Relaxed crystal structures

Bi2ZrO5 (R-3m), relaxed in r2SCAN+rVV10:
{"group": "R-3m", "cell": {"a": 3.747, "c": 26.64}, "sites": [["Bi", "6c", 0, 0, 0.2224], ["Zr", "3a", 0, 0, 0], ["O", "3b", 0, 0, 0.5], ["O", "6c", 0, 0, 0.0817], ["O", "6c", 0, 0, 0.3082]]}

Bi2ZrO5 (P-1), relaxed in r2SCAN+rVV10:
{"group": "P-1", "cell": {"a": 7.263, "b": 8.34, "c": 9.256, "alpha": 90.27, "beta": 102.45, "gamma": 54.68}, "sites": [["Zr", "2i", 0.2067, 0.0451, 0.9914], ["Zr", "2i", 0.2503, 0.4907, 0.0192], ["Bi", "2i", 0.9906, 0.6022, 0.3278], ["Bi", "2i", 0.9354, 0.2016, 0.3249], ["Bi", "2i", 0.4109, 0.68, 0.3036], ["Bi", "2i", 0.5243, 0.0893, 0.3238], ["O", "2i", 0.1586, 0.8192, 0.0617], ["O", "2i", 0.5163, 0.1869, 0.0785], ["O", "2i", 0.9067, 0.6501, 0.0734], ["O", "2i", 0.6107, 0.4895, 0.1536], ["O", "2i", 0.062, 0.2641, 0.1642], ["O", "2i", 0.8909, -0.1102, 0.2626], ["O", "2i", 0.3102, 0.476, 0.2585], ["O", "2i", 0.4717, 0.8968, 0.2045], ["O", "2i", 0.7561, 0.4302, 0.4584], ["O", "2i", 0.244, 0.1599, 0.4732]]}

Bi2ZrO5 (P21/c), relaxed in r2SCAN+rVV10:
{"group": "P2_1/c", "cell": {"a": 9.339, "b": 5.85, "c": 8.186, "beta": 101.58}, "sites": [["Zr", "4e", 0.3494, 0.2475, 0.215], ["Bi", "4e", 0.0248, 0.2512, 0.3817], ["Bi", "4e", 0.2965, 0.7584, 0.4697], ["O", "4e", 0.4746, 0.5387, 0.2121], ["O", "4e", 0.1677, 0.4807, 0.1025], ["O", "4e", 0.2151, -0.0468, 0.231], ["O", "4e", 0.3237, 0.3332, 0.4557], ["O", "4e", 0.0728, 0.6429, 0.407]]}

Bi2ZrO5 (P21/c), relaxed in r2SCAN+rVV10:
{"group": "P2_1/c", "cell": {"a": 8.191, "b": 5.849, "c": 18.879, "beta": 103.6}, "sites": [["Zr", "4e", 0.9575, 0.2445, 0.1749], ["Zr", "4e", 0.4614, 0.2427, 0.1747], ["Bi", "4e", 0.1701, 0.7492, 0.1479], ["Bi", "4e", 0.6846, 0.7368, 0.1494], ["Bi", "4e", 0.1327, 0.2476, 0.0182], ["Bi", "4e", 0.63, 0.2437, 0.0052], ["O", "4e", 0.0167, 0.9413, 0.2333], ["O", "4e", 0.4658, 1.0138, 0.2564], ["O", "4e", 0.8883, 0.5527, 0.1146], ["O", "4e", 0.4801, 0.4892, 0.0877], ["O", "4e", 0.9796, 0.0241, 0.0826], ["O", "4e", 0.3656, -0.0372, 0.1004], ["O", "4e", 0.2049, 0.3318, 0.1607], ["O", "4e", 0.7071, 0.1655, 0.1634], ["O", "4e", 0.1269, 0.6416, 0.0355], ["O", "4e", 0.6334, 0.8537, 0.0384]]}

Bi2ZrO5 (Pnma), relaxed in r2SCAN+rVV10:
{"group": "Pnma", "cell": {"a": 5.968, "b": 4.193, "c": 18.439}, "sites": [["Zr", "4c", 0.2082, 0.25, 0.1723], ["Bi", "4c", 0.647, 0.75, 0.1591], ["Bi", "4c", 0.2519, 0.75, -0.0072], ["O", "4c", 0.9522, 0.25, 0.2399], ["O", "4c", 0.5476, 0.25, 0.1147], ["O", "4c", 0.0306, 0.25, 0.0794], ["O", "4c", 0.2808, 0.75, 0.1664], ["O", "4c", 0.6688, 0.75, 0.0434]]}

Bi2ZrO5 (P1), relaxed in r2SCAN+rVV10:
{"group": "P1", "cell": {"a": 7.695, "b": 7.648, "c": 9.61, "alpha": 89.45, "beta": 90.75, "gamma": 119.83}, "sites": [["Zr", "1a", 0.5, 0, 0], ["Zr", "1a", -0.0047, 0.4999, -0.0154], ["Zr", "1a", 0.502, 0.5015, -0.0133], ["Zr", "1a", 0.3266, 0.6632, 0.3141], ["Bi", "1a", 0.0467, 0.0485, -0.0006], ["Bi", "1a", 0.8705, 0.2189, 0.3041], ["Bi", "1a", 0.7653, 0.6671, 0.3427], ["Bi", "1a", 0.2918, 0.0945, 0.3437], ["Bi", "1a", 0.6622, 0.3343, 0.6566], ["Bi", "1a", 0.1544, 0.8382, 0.6765], ["Bi", "1a", 0.1424, 0.3124, 0.6463], ["Bi", "1a", 0.6797, 0.8367, 0.6764], ["O", "1a", 0.1924, 0.7961, 0.9558], ["O", "1a", 0.1807, 0.3685, 0.9478], ["O", "1a", 0.5679, 0.7869, 0.9445], ["O", "1a", 0.8074, 0.1791, 0.0638], ["O", "1a", 0.7726, 0.5462, 0.0376], ["O", "1a", 0.37, 0.1874, 0.046], ["O", "1a", 0.4995, 0.5769, 0.2033], ["O", "1a", 0.4509, 0.9398, 0.2178], ["O", "1a", 0.0667, 0.5132, 0.2011], ["O", "1a", 0.5404, 0.4795, 0.7734], ["O", "1a", 0.5378, 0.0902, 0.7933], ["O", "1a", 0.9359, 0.4691, 0.7703], ["O", "1a", 0.2063, 0.8074, 0.4359], ["O", "1a", 0.1637, 0.3714, 0.413], ["O", "1a", 0.5614, 0.7254, 0.4562], ["O", "1a", 0.8435, 0.1307, 0.5699], ["O", "1a", 0.8655, 0.731, 0.5783], ["O", "1a", 0.2762, 0.1365, 0.5698], ["O", "1a", -0.0329, -0.0181, 0.2866], ["O", "1a", 0.0142, 0.0086, 0.7768]]}

Bi2ZrO5 (P2), relaxed in r2SCAN+rVV10:
{"group": "P2", "cell": {"a": 7.74, "b": 16.351, "c": 7.684, "beta": 90.85}, "sites": [["Zr", "2e", 0.2509, 0.082, 0.0035], ["Zr", "2e", -0.0015, 0.9138, 0.2456], ["Zr", "2e", 0.4982, 0.2483, 0.2561], ["Zr", "2e", 0.2556, 0.7518, 0.4984], ["Bi", "2e", 0.2491, 0.0855, 0.5538], ["Bi", "2e", 0.4507, 0.9135, 0.2647], ["Bi", "2e", 0.0447, 0.2404, 0.2361], ["Bi", "2e", 0.2606, 0.7526, 0.9488], ["Bi", "2e", 0.2381, 0.4218, 0.497], ["Bi", "2e", 0.2599, 0.4071, 0.9831], ["Bi", "2e", 1.0094, 0.5904, 0.25], ["Bi", "2e", 0.491, 0.5746, 0.2373], ["O", "2e", 0.2097, -0.0092, 0.1838], ["O", "2e", 0.1728, 0.0103, 0.7882], ["O", "2e", 0.2829, 0.1695, 0.1975], ["O", "2e", 0.3012, 0.1617, 0.7835], ["O", "2e", 0.2203, 0.8384, 0.2997], ["O", "2e", 0.2171, 0.8322, 0.7283], ["O", "2e", 0.2784, 0.3235, 0.3024], ["O", "2e", 0.3359, 0.3428, 0.6958], ["O", "2e", 0.2989, 0.66, 0.3294], ["O", "2e", 0.3128, 0.6769, 0.7173], ["O", "2e", 0.2073, 0.508, 0.1833], ["O", "2e", 0.1788, 0.4943, 0.7844], ["O", "1c", 0.5, 0.0433, 0], ["O", "1b", 0, 0.9456, 0.5], ["O", "1d", 0.5, -0.0119, 0.5], ["O", "1a", 0, 0.1401, 0], ["O", "1d", 0.5, 0.1891, 0.5], ["O", "1b", 0, 0.1481, 0.5], ["O", "1a", 0, 0.857, 0], ["O", "1d", 0.5, 0.8144, 0.5], ["O", "1c", 0.5, 0.8154, 0], ["O", "1c", 0.5, 0.2839, 0], ["O", "1b", 0, 0.3624, 0.5], ["O", "1a", 0, 0.3163, 0], ["O", "1b", 0, 0.7257, 0.5], ["O", "1c", 0.5, 0.6422, 0], ["O", "1b", 0, 0.5417, 0.5], ["O", "1c", 0.5, 0.4783, 0]]}

Bi2ZrO5 (P42), relaxed in r2SCAN+rVV10:
{"group": "P4_2", "cell": {"a": 7.747, "c": 16.146}, "sites": [["Zr", "4d", 0.2599, 0.4976, 0.083], ["Zr", "4d", -0.0012, 0.7557, 0.9232], ["Bi", "4d", 0.2375, 0.0433, 0.0846], ["Bi", "4d", 0.4479, 0.7694, 0.9201], ["Bi", "4d", 0.4968, 0.7619, 0.2612], ["Bi", "4d", 0.0154, 0.7343, 0.245], ["O", "4d", 0.2264, 0.7141, 1.0011], ["O", "4d", 0.208, 0.2741, 0.0065], ["O", "4d", 0.3052, 0.2797, 0.1639], ["O", "4d", 0.306, 0.6567, 0.1818], ["O", "4d", 0.2103, 0.8187, 0.8456], ["O", "4d", 0.159, 0.2089, 0.8243], ["O", "2b", 0.5, 0.5, 0.0284], ["O", "2a", 0, 0, 0.9843], ["O", "2a", 0, 0, 0.1645], ["O", "2c", 0, 0.5, 0.4932], ["O", "2c", 0, 0.5, 0.1107], ["O", "2c", 0, 0.5, 0.7007], ["O", "2c", 0, 0.5, 0.8927], ["O", "2c", 0, 0.5, 0.3285]]}

Bi2ZrO5 (P42/n), relaxed in r2SCAN+rVV10:
{"group": "P4_2/n", "origin": 1, "cell": {"a": 7.784, "c": 16.447}, "sites": [["Zr", "8g", 0.2501, -0.003, 0.0863], ["Bi", "8g", 0.2291, 0.5549, 0.0734], ["Bi", "8g", 0.0057, 0.2269, 0.2477], ["O", "8g", 0.2118, 0.1842, 0.9962], ["O", "8g", 0.293, 0.7704, 0.1557], ["O", "8g", 0.298, 0.1567, 0.1793], ["O", "4e", 0, 0.5, 0.9674], ["O", "4e", 0, 0.5, 0.139], ["O", "4f", 0, 0, 0.1271], ["O", "4f", 0, 0, 0.3204]]}

Bi2ZrO5 (P21/c), relaxed in r2SCAN+rVV10:
{"group": "P2_1/c", "cell": {"a": 31.935, "b": 5.346, "c": 5.447, "beta": 85.4}, "sites": [["Zr", "4e", 0.0352, 0.5454, 0.2357], ["Zr", "4e", 0.1217, 0.0461, 0.0359], ["Bi", "4e", 0.1978, 0.533, 0.0384], ["Bi", "4e", 0.2863, -0.0058, 0.1267], ["Bi", "4e", 0.369, 0.5114, 0.1596], ["Bi", "4e", 0.4579, -0.0292, 0.242], ["O", "4e", 0.0074, 0.2577, 0.0187], ["O", "4e", 0.0695, 0.8173, 0.0415], ["O", "4e", 0.0871, 0.3171, 0.2333], ["O", "4e", 0.152, 0.7529, 0.25], ["O", "4e", 0.163, 0.2499, 0.7814], ["O", "4e", 0.2412, 0.9072, -0.1551], ["O", "4e", 0.328, 0.7597, 0.3988], ["O", "4e", 0.3272, 0.2282, 0.894], ["O", "4e", 0.414, 0.8701, -0.0625], ["O", "4e", 0.4972, 0.7493, 0.4985]]}

Bi2ZrO5 (Fdd2), relaxed in r2SCAN+rVV10:
{"group": "Fdd2", "cell": {"a": 11.12, "b": 10.683, "c": 33.88}, "sites": [["Zr", "16b", 0.1217, 0.8805, 0.0405], ["Zr", "16b", 0.1214, 0.1266, 0.9539], ["Bi", "16b", 0.4002, 0.1538, 0.037], ["Bi", "16b", 0.3322, 0.89, 0.9634], ["Bi", "16b", 0.156, 0.1095, 0.1259], ["Bi", "16b", 0.3759, 0.8638, 0.1233], ["O", "16b", 0.1857, 0.9857, 0.9935], ["O", "16b", 0.9849, 0.7988, -0.0007], ["O", "16b", 0.04, 0.7329, 0.0715], ["O", "16b", 0.2307, 0.9554, 0.0831], ["O", "16b", 0.2509, 0.0278, 0.9199], ["O", "16b", 0.9611, 0.761, 0.9117], ["O", "8a", 0, 0, 0.2624], ["O", "8a", 0, 0, 0.7204], ["O", "8a", 0, 0, 0.5116], ["O", "8a", 0, 0, 0.0607], ["O", "8a", 0, 0, 0.9248], ["O", "8a", 0, 0, 0.8407], ["O", "8a", 0, 0, 0.1773], ["O", "8a", 0, 0, 0.6041]]}

Bi2ZrO5 (P-4), relaxed in r2SCAN+rVV10:
{"group": "P-4", "cell": {"a": 7.727, "c": 16.097}, "sites": [["Zr", "4h", 0.257, 0.9953, 0.0789], ["Zr", "4h", 0.2399, 0.4959, 0.4213], ["Bi", "4h", 0.2474, 0.5389, 0.0792], ["Bi", "4h", 0.4964, 0.2599, 0.258], ["Bi", "4h", 0.0123, 0.2405, 0.2422], ["Bi", "4h", 0.2344, 0.9498, 0.4155], ["O", "4h", 0.2289, 0.2124, 0.9986], ["O", "4h", 0.3115, 0.7797, 0.1581], ["O", "4h", 0.3082, 0.1545, 0.1766], ["O", "4h", 0.1909, 0.7077, 0.3388], ["O", "4h", 0.7901, 0.6614, 0.3211], ["O", "4h", 0.273, 0.7316, 0.4992], ["O", "2g", 0, 0.5, 0.9842], ["O", "2g", 0, 0.5, 0.1755], ["O", "2g", 0, 0.5, 0.4755], ["O", "2e", 0, 0, 0.1029], ["O", "2e", 0, 0, 0.3374], ["O", "2f", 0.5, 0.5, 0.1987], ["O", "2f", 0.5, 0.5, 0.3983], ["O", "1c", 0.5, 0.5, 0], ["O", "1b", 0, 0, 0.5]]}

Bi2ZrO5 (C2), relaxed in r2SCAN+rVV10:
{"group": "C2", "cell": {"a": 10.925, "b": 32.656, "c": 7.688, "beta": 134.34}, "sites": [["Zr", "4c", -0.0032, 0.96, 0.7413], ["Zr", "4c", 0.2518, 0.0432, 0.2498], ["Zr", "4c", 0.4982, 0.1246, 0.2399], ["Zr", "4c", 0.0002, 0.2919, 0.7509], ["Bi", "4c", 0.4386, 0.9587, 0.1692], ["Bi", "4c", 0.2395, 0.0436, 0.6869], ["Bi", "4c", 0.0482, 0.123, 0.8097], ["Bi", "4c", 0.2327, 0.2123, 0.7289], ["Bi", "4c", 0.2651, 0.2028, 0.2834], ["Bi", "4c", 0.4446, 0.2887, 0.2147], ["Bi", "4c", 0.2677, 0.3796, 0.7624], ["Bi", "4c", 0.2315, 0.3713, 0.2503], ["O", "4c", 0.2126, 0.923, 0.8916], ["O", "4c", 0.1692, 0.9125, 0.4534], ["O", "4c", 0.2213, 0.998, 0.025], ["O", "4c", 0.1852, 0.0054, 0.3959], ["O", "4c", 0.2809, 0.0867, 0.0836], ["O", "4c", 0.2973, 0.0826, 0.5146], ["O", "4c", 0.2791, 0.1628, 0.9714], ["O", "4c", 0.3394, 0.1727, 0.641], ["O", "4c", 0.2132, 0.2534, 0.0265], ["O", "4c", 0.1671, 0.245, 0.3747], ["O", "4c", 0.2282, 0.3302, 0.9336], ["O", "4c", 0.1682, 0.3392, 0.4699], ["O", "2a", 0, 0.9399, 0], ["O", "2a", 0, 0.4104, 0], ["O", "2b", 0, 0.5251, 0.5], ["O", "2b", 0, 0.9878, 0.5], ["O", "2a", 0, 0.4935, 0], ["O", "2a", 0, 0.0697, 0], ["O", "2a", 0, 0.5957, 0], ["O", "2b", 0, 0.0782, 0.5], ["O", "2b", 0, 0.6416, 0.5], ["O", "2b", 0, 0.1803, 0.5], ["O", "2a", 0, 0.1622, 0], ["O", "2b", 0, 0.2693, 0.5], ["O", "2b", 0, 0.7432, 0.5], ["O", "2a", 0, 0.3171, 0], ["O", "2a", 0, 0.849, 0], ["O", "2b", 0, 0.8247, 0.5]]}

Bi2ZrO5 (P1), relaxed in r2SCAN+rVV10:
{"group": "P1", "cell": {"a": 7.781, "b": 7.729, "c": 8.636, "alpha": 78.22, "beta": 76.53, "gamma": 91.31}, "sites": [["Zr", "1a", 0.218, 0.956, 0.166], ["Zr", "1a", 0.715, 0.9434, 0.1619], ["Zr", "1a", 0.0683, 0.2911, 0.8265], ["Zr", "1a", 0.0612, 0.7962, 0.822], ["Bi", "1a", 0.2322, 0.483, 0.1578], ["Bi", "1a", 0.7613, 0.4059, 0.1442], ["Bi", "1a", 0.518, 0.273, 0.8537], ["Bi", "1a", 0.6126, 0.7428, 0.8147], ["Bi", "1a", 0.3836, 0.1266, 0.5006], ["Bi", "1a", 0.3763, 0.6011, 0.4954], ["Bi", "1a", 0.9134, 0.0974, 0.4664], ["Bi", "1a", 0.888, 0.6125, 0.4793], ["O", "1a", 0.237, 0.2235, 0.0142], ["O", "1a", 0.784, 0.7991, -0.0237], ["O", "1a", 0.1792, 0.8248, -0.0006], ["O", "1a", 0.8249, 0.2031, 0.0048], ["O", "1a", 0.2113, 0.7006, 0.3127], ["O", "1a", 0.6483, 0.1307, 0.3299], ["O", "1a", 0.1894, 0.0596, 0.3823], ["O", "1a", 0.6261, 0.7293, 0.3372], ["O", "1a", 0.3369, 0.3238, 0.6986], ["O", "1a", 0.8846, 0.7882, 0.6492], ["O", "1a", 0.2914, 0.7919, 0.6602], ["O", "1a", 1.0181, 0.4309, 0.6237], ["O", "1a", 0.4842, 0.9974, 0.1014], ["O", "1a", 0.0109, 0.5185, 0.9341], ["O", "1a", 0.967, 0.3582, 0.2978], ["O", "1a", 0.5378, 0.4852, 0.982], ["O", "1a", 0.9389, 0.9545, 0.27], ["O", "1a", 0.3806, 0.3771, 0.3356], ["O", "1a", 0.0526, 0.0656, 0.7418], ["O", "1a", 0.634, 0.5346, 0.6672]]}

Bi2ZrO5 (P21/c), relaxed in r2SCAN+rVV10:
{"group": "P2_1/c", "cell": {"a": 34.103, "b": 5.201, "c": 5.371, "beta": 91.48}, "sites": [["Bi", "4e", 0.0465, 0.0403, 0.1943], ["Bi", "4e", 0.1355, 0.0364, 0.8123], ["Bi", "4e", 0.2246, 0.5365, 0.8277], ["Bi", "4e", 0.3111, 0.5256, 0.2472], ["Zr", "4e", 0.3925, 0.0435, 0.3056], ["Zr", "4e", 0.4589, 0.5427, 0.3283], ["O", "4e", 0.0212, 0.122, 0.822], ["O", "4e", 0.0912, 0.2151, 0.5088], ["O", "4e", 0.162, 0.1274, 0.1822], ["O", "4e", 0.1982, 0.629, 0.1886], ["O", "4e", 0.2682, 0.6921, 0.5286], ["O", "4e", 0.3397, 0.6459, 0.8829], ["O", "4e", 0.3623, 0.1625, 0.975], ["O", "4e", 0.4179, 0.7435, 0.0561], ["O", "4e", 0.4336, 0.2393, 0.578], ["O", "4e", 0.4898, 0.6672, 0.6643]]}
